Relaxed structures from a DFT study of Mn on W's site in free-standing monolayer 2H-WSe2

They can include metastable forms and reference structures, such as a clean host or a free molecule. Learned potentials proposed many of the starting structures, and made any amorphous part.

A slab (MnSe72W35, charge -2, net moment 3 μB), relaxed in rev-vdW-DF2:
108
Lattice="19.8263 0 0 -9.9132 17.1701 0 0 0 19" pbc="T T F"
Se 3.308 1.91 7.819
Se 6.608 1.904 7.822
Se 9.913 1.904 7.82
Se 13.218 1.904 7.822
Se 16.518 1.91 7.819
Se -1.644 4.781 7.8
Se 1.644 4.78 7.8
Se 4.953 4.771 7.822
Se 8.259 4.768 7.822
Se 11.568 4.768 7.822
Se 14.873 4.772 7.822
Se -3.301 7.632 7.821
Se 0 7.636 7.823
Se 3.301 7.632 7.821
Se 6.605 7.633 7.82
Se 9.913 7.634 7.822
Se 13.221 7.633 7.82
Se -4.954 10.495 7.821
Se -1.65 10.494 7.818
Se 1.65 10.494 7.818
Se 4.955 10.495 7.821
Se 8.257 10.495 7.822
Se 11.569 10.495 7.822
Se -6.595 13.356 7.8
Se -3.3 13.352 7.823
Se 0 13.352 7.818
Se 3.3 13.352 7.823
Se 6.595 13.356 7.8
Se 9.913 13.35 7.819
Se -4.951 16.204 7.8
Se -1.653 16.213 7.821
Se 1.653 16.213 7.821
Se 4.951 16.204 7.8
Se 0 1.865 7.894
Se -8.298 16.237 7.894
Se 8.297 16.237 7.894
Mn -0.001 0 9.499
W 3.368 0.01 9.499
W 16.458 0.01 9.499
W 1.693 2.912 9.499
W 4.957 2.862 9.5
W 8.263 2.858 9.5
W 11.563 2.858 9.5
W 14.869 2.862 9.5
W 18.133 2.912 9.499
W -3.288 5.726 9.5
W 0 5.725 9.5
W 3.288 5.726 9.5
W 6.606 5.727 9.5
W 9.913 5.723 9.5
W 13.22 5.727 9.5
W -4.954 8.587 9.5
W -1.652 8.591 9.5
W 1.652 8.591 9.5
W 4.954 8.587 9.5
W 8.257 8.585 9.5
W 11.569 8.585 9.5
W -3.299 11.444 9.5
W 0 11.447 9.5
W 3.299 11.444 9.5
W 9.913 11.446 9.5
W -6.599 11.46 9.5
W 6.599 11.46 9.5
W 8.238 14.247 9.499
W 11.589 14.247 9.499
W -4.955 14.308 9.5
W -1.647 14.306 9.5
W 1.647 14.306 9.5
W 4.955 14.308 9.5
W -3.311 17.155 9.5
W 0 17.167 9.5
W 3.31 17.155 9.5
Se 0 1.862 11.102
Se -8.301 16.239 11.102
Se 8.3 16.239 11.102
Se 3.308 1.91 11.18
Se 6.608 1.904 11.178
Se 9.913 1.904 11.18
Se 13.218 1.904 11.178
Se 16.518 1.91 11.18
Se -1.644 4.78 11.2
Se 1.644 4.78 11.2
Se 4.953 4.771 11.178
Se 8.259 4.768 11.178
Se 11.567 4.768 11.178
Se 14.873 4.772 11.178
Se -3.301 7.632 11.18
Se 0 7.636 11.178
Se 3.302 7.632 11.18
Se 6.606 7.633 11.18
Se 9.913 7.634 11.178
Se 13.221 7.633 11.18
Se -4.954 10.495 11.18
Se -1.65 10.494 11.183
Se 1.65 10.494 11.183
Se 4.955 10.495 11.18
Se 8.258 10.495 11.178
Se 11.569 10.495 11.178
Se -6.596 13.356 11.2
Se -3.3 13.352 11.178
Se 0 13.353 11.183
Se 3.301 13.352 11.178
Se 6.596 13.356 11.2
Se 9.913 13.35 11.18
Se -4.952 16.204 11.2
Se -1.653 16.214 11.18
Se 1.653 16.214 11.18
Se 4.951 16.204 11.2
